Relaxed structures: Pnma LaGaO3(110) on Pcca BiGaO3(010)

1 cell of LaGaO3(110) on 1 of BiGaO3(010), with [001] along [100]; the film is strained by +3.8% and −1.8% in the plane and −0.3% along its normal. The learned potential PET-MAD placed the film on the substrate, for up to three pairs of terminations. DFT then relaxed up to 6 Å on each side of the interface, with the rest of the substrate held and the rest of the film rigid, and the same atoms of each slab alone.

The interface (16 Bi, 34 Ga, 18 La and 102 O atoms), relaxed in r2SCAN+rVV10:
170
Lattice="5.4134 0 0 0 9.8779 0 0 0 56" pbc="T T F"
Bi 4.072 3.825 7.219
Bi 4.05 8.764 7.222
O 3.365 0.683 7.912
O 2.163 4.088 7.916
O 4.756 5.623 7.909
O 0.546 9.03 7.916
O 5.036 2.805 8.867
O 3.084 7.744 8.867
Ga 1.305 3.537 9.405
Ga 1.401 8.476 9.407
Ga 3.898 1.407 9.48
Ga 4.221 6.343 9.48
O 2.5 2.376 10.24
O 0.205 7.316 10.239
O 4.879 0.551 10.783
O 0.538 4.495 10.8
O 3.241 5.491 10.786
O 2.169 9.433 10.801
Bi 1.331 1.16 12.013
Bi 4.071 3.86 12
Bi 1.375 6.098 12.012
Bi 4.05 8.799 11.997
O 3.219 0.504 13.194
O 2.194 4.435 13.194
O 4.901 5.443 13.194
O 0.512 9.374 13.194
O 0 2.47 13.861
O 2.707 7.408 13.861
Ga 4.06 1.39 14.578
Ga 1.353 3.549 14.578
Ga 4.06 6.329 14.578
Ga 1.353 8.488 14.578
O 2.707 2.47 15.296
O 0 7.408 15.296
O 4.901 0.504 15.963
O 0.512 4.435 15.963
O 3.219 5.443 15.963
O 2.194 9.374 15.963
Bi 1.353 1.125 17.15
Bi 4.06 3.814 17.15
Bi 1.353 6.064 17.15
Bi 4.06 8.753 17.15
O 3.219 0.504 18.337
O 2.194 4.435 18.337
O 4.901 5.443 18.337
O 0.512 9.374 18.337
O 0 2.47 19.004
O 2.707 7.408 19.004
Ga 4.06 1.39 19.721
Ga 1.353 3.549 19.721
Ga 4.06 6.329 19.721
Ga 1.353 8.488 19.721
O 2.707 2.47 20.439
O 0 7.408 20.439
O 4.901 0.504 21.106
O 0.512 4.435 21.106
O 3.219 5.443 21.106
O 2.194 9.374 21.106
Bi 1.349 1.1 22.294
Bi 4.048 3.812 22.279
Bi 1.332 6.04 22.294
Bi 4.066 8.741 22.303
O 3.227 0.465 23.531
O 2.191 4.428 23.463
O 4.886 5.406 23.479
O 0.482 9.407 23.566
O 5.381 2.499 24.078
O 2.822 7.482 24.065
Ga 1.338 3.527 24.81
Ga 1.404 8.415 24.832
Ga 4.086 1.396 24.854
Ga 4.103 6.39 24.86
O 2.659 2.43 25.534
O 0.218 7.177 25.509
O 3.251 5.547 26.242
O 0.659 4.347 26.301
O 2.044 9.195 26.341
O 4.827 1.208 26.552
La 4.054 3.604 27.301
Bi 1.296 0.867 27.384
Bi 1.415 6.055 27.358
O 2.548 4.665 28.737
O 5.346 4.75 28.885
O 0.388 9.743 29.032
O 3.132 7.74 29.916
Ga 1.321 4.082 30.021
Ga 4.42 8.983 29.967
La 4.015 5.692 30.651
O 0.36 2.739 30.946
O 3.812 0.558 31.029
O 2.913 3.477 31.081
La 1.459 0.599 31.188
O 1.108 5.564 31.205
O 0.134 8.254 31.33
Ga 4.184 2.341 31.979
Ga 1.435 7.182 32.19
O 3.068 6.42 32.864
O 1.906 8.936 33.144
O 0.014 1.188 33.195
O 2.721 1.827 33.243
La 1.539 4.01 33.152
O 4.553 3.939 33.276
La 4.272 8.862 33.385
O 0.314 6.628 33.607
Ga 4.218 5.644 34.312
Ga 1.526 0.717 34.351
O 2.723 4.704 35.172
La 4.186 2.47 35.338
O 3.873 7.354 35.412
O 0.349 9.441 35.447
O 3.053 0.251 35.48
O 1.166 2.343 35.509
La 1.48 7.225 35.587
O 0.015 4.989 35.752
Ga 1.524 4.025 36.579
Ga 4.231 8.963 36.58
O 3.033 3.063 37.41
La 1.569 0.824 37.575
O 1.882 5.709 37.648
O 4.59 0.699 37.745
O 5.406 7.799 37.686
O 2.701 8.484 37.715
La 4.277 5.578 37.824
O 0.328 3.343 37.988
Ga 4.232 2.381 38.815
Ga 1.525 7.319 38.816
O 2.723 1.415 39.644
La 4.186 9.059 39.81
O 3.873 4.064 39.884
O 0.349 6.152 39.919
O 3.053 6.839 39.952
O 1.166 8.931 39.981
La 1.48 3.936 40.058
O 0.015 1.7 40.224
Ga 1.524 0.735 41.051
Ga 4.231 5.674 41.052
O 3.033 9.652 41.882
La 1.569 7.413 42.047
O 1.882 2.42 42.12
O 5.406 4.51 42.158
O 2.701 5.195 42.187
O 4.59 7.288 42.216
La 4.277 2.289 42.296
O 0.328 0.054 42.46
Ga 1.525 4.029 43.288
Ga 4.232 8.97 43.287
O 2.713 8.025 44.143
La 4.18 5.808 44.228
O 3.895 0.765 44.342
O 0.388 2.811 44.326
O 3.11 3.61 44.383
La 1.48 0.623 44.508
O 1.163 5.645 44.513
O 0.011 8.252 44.682
Ga 4.306 2.397 45.458
Ga 1.466 7.346 45.621
O 3.005 6.417 46.355
O 2.744 2.041 46.524
O 5.405 1.165 46.596
O 4.784 4.003 46.583
La 1.71 4.169 46.606
O 1.8 9.096 46.575
La 4.22 8.923 46.752
O 0.208 6.752 47.124
Ga 4.259 5.609 47.524
Ga 1.734 0.877 47.687
O 3.347 0.303 48.553
O 3.23 4.623 48.617
La 4.275 2.41 48.671
O 1.123 2.253 48.777

The strained slab of Pnma LaGaO3(110) alone (18 Ga, 18 La and 54 O atoms), relaxed in r2SCAN+rVV10:
90
Lattice="5.4134 0 0 0 9.8779 0 0 0 33.6" pbc="T T F"
La 4.189 2.346 6.92
O 1.918 2.464 6.874
O 5.21 0.155 6.981
O 5.137 4.442 7.052
Ga 1.323 3.883 7.934
Ga 4.207 9.038 8.085
O 2.844 7.899 8.483
La 4.232 5.732 8.838
La 1.353 0.619 8.995
O 3.688 0.765 9.03
O 3.051 3.62 9.005
O 1.242 5.556 9.035
O 0.3 2.732 9.098
O 0.052 8.243 9.249
Ga 1.579 7.299 9.99
Ga 4.155 2.381 10.153
O 3.047 6.399 10.916
La 1.564 4.157 11.116
O 1.891 9.008 11.091
O 5.345 1.16 11.226
O 2.654 1.968 11.269
O 4.57 4.009 11.267
La 4.271 8.848 11.38
O 0.341 6.628 11.469
Ga 1.514 0.744 12.302
Ga 4.239 5.682 12.319
O 2.724 4.721 13.155
La 4.187 2.487 13.321
O 3.874 7.371 13.395
O 0.35 9.458 13.43
O 3.053 0.268 13.463
O 1.167 2.36 13.492
La 1.481 7.242 13.57
O 0.016 5.006 13.735
Ga 1.525 4.042 14.562
Ga 4.231 8.98 14.563
O 3.034 3.08 15.393
La 1.57 0.841 15.559
O 1.883 5.726 15.631
O 4.59 0.716 15.728
O 5.407 7.816 15.669
O 2.702 8.501 15.698
La 4.278 5.596 15.807
O 0.328 3.36 15.971
Ga 4.232 2.398 16.798
Ga 1.526 7.336 16.799
O 2.724 1.432 17.627
La 4.187 9.076 17.793
O 3.874 4.081 17.867
O 0.35 6.169 17.902
O 3.053 6.856 17.935
La 1.481 3.953 18.042
O 1.167 8.948 17.964
O 0.016 1.717 18.207
Ga 1.525 0.752 19.034
Ga 4.231 5.691 19.035
O 3.034 9.669 19.865
La 1.57 7.43 20.03
O 1.883 2.437 20.103
O 5.407 4.527 20.141
O 2.702 5.212 20.17
O 4.59 7.305 20.2
La 4.278 2.306 20.279
O 0.328 0.071 20.443
Ga 1.526 4.047 21.271
Ga 4.232 8.987 21.27
O 2.714 8.043 22.126
La 4.181 5.825 22.211
O 3.896 0.782 22.325
O 0.388 2.829 22.31
O 3.111 3.627 22.367
La 1.48 0.64 22.491
O 1.163 5.662 22.496
O 0.011 8.269 22.665
Ga 4.307 2.414 23.441
Ga 1.467 7.363 23.604
O 3.006 6.434 24.338
O 2.744 2.058 24.508
O 5.405 1.182 24.579
O 4.784 4.02 24.567
La 1.71 4.186 24.589
O 1.8 9.113 24.559
La 4.221 8.94 24.735
O 0.209 6.769 25.108
Ga 4.259 5.626 25.507
Ga 1.734 0.894 25.67
O 3.347 0.32 26.536
O 3.23 4.64 26.6
La 4.276 2.428 26.654
O 1.123 2.27 26.76

The interface (16 Bi, 34 Ga, 18 La and 102 O atoms), relaxed in r2SCAN+rVV10:
170
Lattice="5.4134 0 0 0 9.8779 0 0 0 56" pbc="T T F"
Bi 4.072 3.825 7.181
Bi 4.05 8.764 7.184
O 3.365 0.683 7.874
O 2.163 4.088 7.878
O 4.756 5.623 7.871
O 0.546 9.03 7.878
O 5.036 2.805 8.829
O 3.084 7.744 8.829
Ga 3.898 1.407 9.442
Ga 1.305 3.537 9.368
Ga 4.221 6.343 9.443
Ga 1.401 8.476 9.369
O 2.5 2.376 10.202
O 0.205 7.316 10.201
O 4.879 0.551 10.745
O 3.241 5.491 10.748
O 0.538 4.495 10.762
O 2.169 9.433 10.763
Bi 1.331 1.16 11.975
Bi 4.071 3.86 11.962
Bi 1.375 6.098 11.974
Bi 4.05 8.799 11.959
O 3.219 0.504 13.156
O 2.194 4.435 13.156
O 4.901 5.443 13.156
O 0.512 9.374 13.156
O 0 2.47 13.823
O 2.707 7.408 13.823
Ga 4.06 1.39 14.541
Ga 1.353 3.549 14.541
Ga 4.06 6.329 14.541
Ga 1.353 8.488 14.541
O 2.707 2.47 15.258
O 0 7.408 15.258
O 4.901 0.504 15.925
O 0.512 4.435 15.925
O 3.219 5.443 15.925
O 2.194 9.374 15.925
Bi 1.353 1.125 17.112
Bi 4.06 3.814 17.112
Bi 1.353 6.064 17.112
Bi 4.06 8.753 17.112
O 3.219 0.504 18.299
O 2.194 4.435 18.299
O 4.901 5.443 18.299
O 0.512 9.374 18.299
O 0 2.47 18.966
O 2.707 7.408 18.966
Ga 4.06 1.39 19.684
Ga 1.353 3.549 19.684
Ga 4.06 6.329 19.684
Ga 1.353 8.488 19.684
O 2.707 2.47 20.401
O 0 7.408 20.401
O 4.901 0.504 21.068
O 0.512 4.435 21.068
O 3.219 5.443 21.068
O 2.194 9.374 21.068
Bi 1.363 1.116 22.241
Bi 4.062 3.782 22.239
Bi 1.361 6.005 22.263
Bi 4.082 8.756 22.279
O 2.164 4.33 23.438
O 4.901 5.385 23.419
O 3.225 0.502 23.529
O 0.516 9.395 23.484
O 5.281 2.569 24.031
O 2.854 7.394 24.026
Ga 1.474 8.423 24.707
Ga 1.232 3.576 24.84
Ga 4.109 6.257 24.844
Ga 4.018 1.485 24.889
O 0.218 7.207 25.414
O 2.408 2.303 25.652
O 3.156 5.303 26.068
O 0.462 4.502 26.222
O 2.186 9.16 26.203
O 4.86 1.362 26.496
Bi 1.458 0.942 27.134
Bi 1.382 6.213 27.07
La 4.109 3.847 27.759
O 4.849 6.224 28.385
O 1.96 4.423 28.695
O 3.038 1.864 28.778
Ga 1.64 2.694 29.726
Ga 4.31 7.284 29.735
O 5.319 3.348 30.163
O 3.157 8.553 30.434
O 1.163 0.926 30.689
La 4.184 0.972 30.705
La 1.506 5.662 30.676
O 0.413 7.845 30.665
O 3.884 5.85 30.93
O 2.69 3.235 31.155
Ga 1.562 9.081 31.579
Ga 4.277 4.076 31.79
O 0.427 4.87 32.606
O 2.817 0.178 32.8
O 4.623 2.327 32.82
O 1.915 7.313 32.897
La 4.297 7.328 32.876
O 0.119 9.452 32.921
La 1.603 2.404 33.077
O 3.146 4.721 33.269
Ga 4.309 0.712 33.973
Ga 1.605 5.637 34.012
O 0.086 6.593 34.839
La 1.549 8.827 35.005
O 0.415 1.168 35.146
O 3.125 1.856 35.114
O 1.236 3.943 35.079
O 3.942 8.954 35.175
La 4.256 4.072 35.253
O 2.791 6.308 35.419
Ga 1.593 2.334 36.247
Ga 4.3 7.272 36.245
O 0.396 8.234 37.077
La 4.345 0.595 37.242
O 4.658 5.588 37.315
O 1.952 0.72 37.411
O 0.064 2.813 37.382
O 2.768 3.498 37.352
La 1.639 5.718 37.491
O 3.103 7.954 37.655
Ga 4.301 3.978 38.483
Ga 1.594 8.916 38.482
O 0.086 0.005 39.311
La 1.549 2.238 39.477
O 3.942 2.366 39.647
O 0.415 4.458 39.618
O 3.125 5.145 39.586
O 1.236 7.233 39.551
La 4.256 7.361 39.725
O 2.791 9.597 39.891
Ga 4.3 0.684 40.717
Ga 1.593 5.623 40.719
O 0.396 1.645 41.549
La 4.345 3.884 41.714
O 2.768 6.787 41.824
O 4.658 8.877 41.786
O 1.952 4.009 41.883
O 0.064 6.102 41.853
La 1.639 9.008 41.962
O 3.103 1.365 42.127
Ga 1.594 2.328 42.954
Ga 4.301 7.268 42.955
O 0.049 3.201 43.728
La 1.576 5.585 43.897
O 1.262 0.645 44.069
La 4.281 0.682 44.138
O 3.979 5.634 44.071
O 0.411 7.757 44.109
O 3.094 8.41 44.073
O 2.792 3.03 44.324
Ga 4.307 3.956 45.093
Ga 1.617 8.819 45.374
O 0.477 4.759 45.819
La 4.4 7.019 46.243
O 2.764 0.212 46.334
O 4.643 2.297 46.252
La 1.666 2.395 46.3
O 1.977 7.093 46.328
O 5.397 9.33 46.354
O 3.208 4.657 46.597
Ga 4.322 0.621 47.292
Ga 1.466 5.439 47.299
O 5.297 6.055 48.144
O 1.421 3.74 48.259
La 4.461 3.765 48.462
O 4.294 1.519 48.81

The strained slab of Pnma LaGaO3(110) alone (18 Ga, 18 La and 54 O atoms), relaxed in r2SCAN+rVV10:
90
Lattice="5.4134 0 0 0 9.8779 0 0 0 34.56" pbc="T T F"
O 4.345 6.427 6.967
La 4.171 4.19 7.245
O 1.798 4.253 7.513
O 3.286 1.92 7.624
Ga 1.724 2.551 8.472
Ga 4.294 7.338 8.479
O 5.398 3.31 9.141
O 1.219 0.885 9.443
O 0.427 7.769 9.436
O 3.203 8.508 9.399
La 4.216 0.947 9.505
La 1.547 5.592 9.476
O 3.967 5.689 9.536
O 2.718 3.215 9.951
Ga 1.581 9.034 10.392
Ga 4.306 4.021 10.665
O 0.419 4.927 11.434
O 2.795 0.204 11.64
La 4.327 7.284 11.628
O 4.638 2.332 11.68
O 1.94 7.318 11.692
O 0.113 9.432 11.691
La 1.617 2.385 11.868
O 3.156 4.766 12.044
Ga 4.311 0.696 12.783
Ga 1.612 5.646 12.825
O 0.098 6.593 13.64
La 1.561 8.827 13.806
O 0.427 1.169 13.948
O 3.137 1.856 13.915
O 1.248 3.944 13.88
O 3.954 8.955 13.977
La 4.268 4.072 14.055
O 2.803 6.308 14.22
Ga 1.605 2.334 15.048
Ga 4.312 7.273 15.047
O 0.408 8.234 15.878
La 4.357 0.595 16.043
O 4.67 5.588 16.116
O 1.964 0.72 16.213
O 0.076 2.813 16.183
O 2.78 3.498 16.154
La 1.652 5.719 16.292
O 3.115 7.954 16.456
Ga 4.313 3.978 17.284
Ga 1.606 8.916 17.283
O 0.098 0.005 18.112
La 1.561 2.239 18.278
O 3.954 2.366 18.449
O 0.427 4.458 18.42
O 3.137 5.146 18.387
O 1.248 7.233 18.352
La 4.268 7.361 18.526
O 2.803 9.598 18.692
Ga 4.312 0.684 19.519
Ga 1.605 5.623 19.52
O 0.408 1.645 20.35
La 4.357 3.884 20.515
O 2.78 6.787 20.626
O 4.67 8.877 20.588
O 1.964 4.01 20.684
O 0.076 6.102 20.655
La 1.652 9.008 20.764
O 3.115 1.365 20.928
Ga 1.606 2.328 21.755
Ga 4.313 7.268 21.756
O 0.061 3.201 22.529
La 1.588 5.585 22.699
O 1.274 0.646 22.87
La 4.293 0.682 22.939
O 3.991 5.634 22.872
O 0.423 7.758 22.911
O 3.106 8.411 22.874
O 2.804 3.03 23.125
Ga 4.319 3.956 23.895
Ga 1.629 8.819 24.175
O 0.489 4.76 24.621
La 4.412 7.019 25.045
O 2.776 0.212 25.136
O 4.655 2.297 25.053
La 1.678 2.396 25.101
O 1.989 7.093 25.129
O 5.41 9.33 25.155
O 3.22 4.657 25.398
Ga 4.334 0.621 26.094
Ga 1.478 5.439 26.101
O 5.309 6.055 26.945
O 1.433 3.74 27.061
La 4.473 3.766 27.263
O 4.306 1.519 27.611

The interface (16 Bi, 34 Ga, 18 La and 102 O atoms), relaxed in r2SCAN+rVV10:
170
Lattice="5.4134 0 0 0 9.8779 0 0 0 56" pbc="T T F"
Bi 4.072 3.825 7.184
Bi 4.05 8.764 7.186
O 3.365 0.683 7.876
O 2.163 4.088 7.88
O 4.756 5.623 7.873
O 0.546 9.03 7.88
O 5.036 2.805 8.831
O 3.084 7.744 8.831
Ga 3.898 1.407 9.444
Ga 1.305 3.537 9.37
Ga 4.221 6.343 9.445
Ga 1.401 8.476 9.371
O 2.5 2.376 10.204
O 0.205 7.316 10.204
O 4.879 0.551 10.748
O 0.538 4.495 10.764
O 3.241 5.491 10.751
O 2.169 9.433 10.765
Bi 1.331 1.16 11.977
Bi 4.071 3.86 11.964
Bi 1.375 6.098 11.976
Bi 4.05 8.799 11.961
O 3.219 0.504 13.158
O 2.194 4.435 13.158
O 4.901 5.443 13.158
O 0.512 9.374 13.158
O 0 2.47 13.825
O 2.707 7.408 13.825
Ga 4.06 1.39 14.543
Ga 1.353 3.549 14.543
Ga 4.06 6.329 14.543
Ga 1.353 8.488 14.543
O 2.707 2.47 15.26
O 0 7.408 15.26
O 4.901 0.504 15.927
O 0.512 4.435 15.927
O 3.219 5.443 15.927
O 2.194 9.374 15.927
Bi 1.353 1.125 17.114
Bi 4.06 3.814 17.114
Bi 1.353 6.064 17.114
Bi 4.06 8.753 17.114
O 3.219 0.504 18.302
O 2.194 4.435 18.302
O 4.901 5.443 18.302
O 0.512 9.374 18.302
O 0 2.47 18.968
O 2.707 7.408 18.968
Ga 4.06 1.39 19.686
Ga 1.353 3.549 19.686
Ga 4.06 6.329 19.686
Ga 1.353 8.488 19.686
O 2.707 2.47 20.404
O 0 7.408 20.404
O 4.901 0.504 21.07
O 0.512 4.435 21.07
O 3.219 5.443 21.07
O 2.194 9.374 21.07
Bi 1.365 1.109 22.235
Bi 4.057 3.797 22.242
Bi 1.353 6.025 22.271
Bi 4.08 8.744 22.28
O 4.894 5.399 23.411
O 3.222 0.483 23.501
O 2.191 4.413 23.492
O 0.523 9.386 23.469
O 5.296 2.598 24.025
O 2.861 7.444 24.073
Ga 4.051 1.469 24.828
Ga 1.254 3.576 24.834
Ga 4.115 6.284 24.84
Ga 1.458 8.466 24.755
O 0.265 7.152 25.371
O 2.468 2.301 25.56
O 3.312 5.414 26.226
O 4.949 1 26.322
O 0.538 4.428 26.301
O 2.04 9.143 26.333
Bi 1.419 1.051 27.121
Bi 1.458 6.218 27.052
La 4.295 3.981 28.035
O 2.081 4.476 28.68
O 5.13 6.025 28.882
O 5.107 1.708 28.951
Ga 1.215 5.376 30.039
Ga 4.252 0.585 30.094
O 5.341 4.194 30.718
O 3.114 9.126 30.706
La 1.324 2.257 30.949
La 4.131 6.912 31.017
O 1.176 6.984 31.047
O 0.326 0.049 31.1
O 3.64 1.983 31.233
O 2.653 4.79 31.32
Ga 1.519 8.711 31.976
Ga 4.116 3.76 32.116
O 0.232 2.792 32.978
O 4.558 5.507 33.131
La 4.233 0.517 33.208
O 2.732 7.656 33.157
O 0.017 8.235 33.22
O 1.863 0.466 33.255
La 1.544 5.44 33.366
O 2.957 3.204 33.554
Ga 1.498 2.188 34.337
Ga 4.23 7.11 34.302
O 0.001 1.228 35.164
La 1.464 8.872 35.33
O 1.151 3.877 35.404
O 3.04 5.965 35.439
O 0.331 6.652 35.472
O 3.857 8.744 35.501
La 4.172 3.749 35.579
O 2.706 1.513 35.745
Ga 4.216 0.548 36.571
Ga 1.508 5.487 36.573
O 0.311 9.465 37.403
O 4.573 2.233 37.64
La 4.26 7.226 37.568
O 2.684 4.323 37.678
O 5.393 5.008 37.707
O 1.867 7.101 37.737
La 1.555 2.102 37.816
O 3.019 9.745 37.98
Ga 4.216 3.842 38.808
Ga 1.51 8.783 38.807
O 0.001 7.816 39.636
La 1.464 5.582 39.802
O 1.151 0.588 39.876
O 3.04 2.675 39.911
O 0.331 3.363 39.944
O 3.857 5.455 39.973
La 4.172 0.46 40.051
O 2.706 8.101 40.217
Ga 1.508 2.198 41.045
Ga 4.216 7.137 41.043
O 0.311 6.175 41.874
La 4.26 3.937 42.039
O 2.684 1.034 42.15
O 4.573 8.822 42.112
O 5.393 1.719 42.179
O 1.867 3.812 42.209
La 1.555 8.691 42.288
O 3.019 6.455 42.452
Ga 4.216 0.553 43.28
Ga 1.51 5.493 43.279
O 0.108 4.435 44.104
La 1.453 2.23 44.33
O 0.308 0.019 44.417
O 3.859 2.177 44.396
La 4.174 7.136 44.425
O 1.14 7.206 44.365
O 3.011 9.321 44.405
O 2.829 4.978 44.612
Ga 4.253 3.862 45.412
Ga 1.484 8.817 45.636
La 4.26 0.663 46.53
O 0.103 2.809 46.469
O 4.748 5.546 46.521
O 2.728 7.639 46.503
O 1.737 0.685 46.579
O 2.863 3.419 46.654
La 1.68 5.454 46.74
O 5.349 8.334 46.851
Ga 4.179 7.085 47.555
Ga 1.818 2.215 47.714
O 3.485 1.647 48.523
La 4.333 3.778 48.689
O 3.363 5.998 48.736
O 1.189 3.563 48.815

The strained slab of Pnma LaGaO3(110) alone (18 Ga, 18 La and 54 O atoms), relaxed in r2SCAN+rVV10:
90
Lattice="5.4134 0 0 0 9.8779 0 0 0 33.6" pbc="T T F"
O 1.846 4.062 6.824
O 5.042 1.682 6.856
La 4.122 3.886 6.888
O 4.997 6.003 7.09
Ga 1.237 5.435 7.918
Ga 4.253 0.599 8.047
O 3.076 9.24 8.752
La 1.356 2.216 8.905
O 0.171 4.247 8.97
O 1.278 6.995 9.036
O 0.282 0.036 9.097
O 3.691 2.138 9.089
O 2.921 4.907 9.131
La 4.189 7.038 9.054
Ga 1.537 8.738 9.97
Ga 4.18 3.823 10.191
O 0.166 2.701 11.006
O 1.877 0.493 11.223
La 4.245 0.538 11.184
O 4.584 5.505 11.209
O 2.733 7.676 11.185
O 0.026 8.238 11.201
La 1.571 5.467 11.281
O 2.889 3.262 11.483
Ga 1.488 2.205 12.331
Ga 4.236 7.118 12.32
O 0.009 1.236 13.155
La 1.471 8.88 13.32
O 1.158 3.885 13.394
O 3.047 5.973 13.429
O 0.338 6.66 13.462
O 3.865 8.752 13.491
La 4.179 3.757 13.569
O 2.713 1.521 13.735
Ga 4.223 0.556 14.561
Ga 1.515 5.495 14.563
O 0.318 9.473 15.392
O 4.58 2.241 15.63
La 4.268 7.234 15.558
O 2.691 4.331 15.668
O 5.4 5.016 15.697
O 1.874 7.109 15.727
La 1.562 2.11 15.806
O 3.026 9.753 15.97
Ga 4.224 3.851 16.798
Ga 1.517 8.791 16.797
O 0.009 7.824 17.626
La 1.471 5.59 17.792
O 1.158 0.596 17.866
O 3.047 2.683 17.901
O 0.338 3.371 17.934
La 4.179 0.468 18.041
O 3.865 5.463 17.963
O 2.713 8.109 18.206
Ga 1.515 2.206 19.035
Ga 4.223 7.145 19.033
O 0.318 6.184 19.864
La 4.268 3.945 20.029
O 2.691 1.042 20.14
O 4.58 8.83 20.102
O 5.4 1.727 20.169
O 1.874 3.82 20.199
La 1.562 8.699 20.278
O 3.026 6.463 20.442
Ga 4.224 0.561 21.27
Ga 1.517 5.501 21.269
O 0.115 4.443 22.094
La 1.46 2.238 22.32
O 0.316 0.027 22.407
O 3.867 2.185 22.386
La 4.181 7.145 22.415
O 1.147 7.214 22.355
O 3.018 9.329 22.395
O 2.837 4.986 22.602
Ga 4.26 3.87 23.401
Ga 1.491 8.825 23.626
La 4.267 0.671 24.52
O 0.11 2.817 24.459
O 4.755 5.554 24.511
O 2.735 7.647 24.493
O 1.744 0.693 24.569
O 2.87 3.427 24.644
La 1.687 5.462 24.73
O 5.356 8.342 24.841
Ga 4.186 7.093 25.545
Ga 1.825 2.223 25.704
O 3.493 1.655 26.513
La 4.341 3.786 26.679
O 3.37 6.006 26.726
O 1.196 3.571 26.805
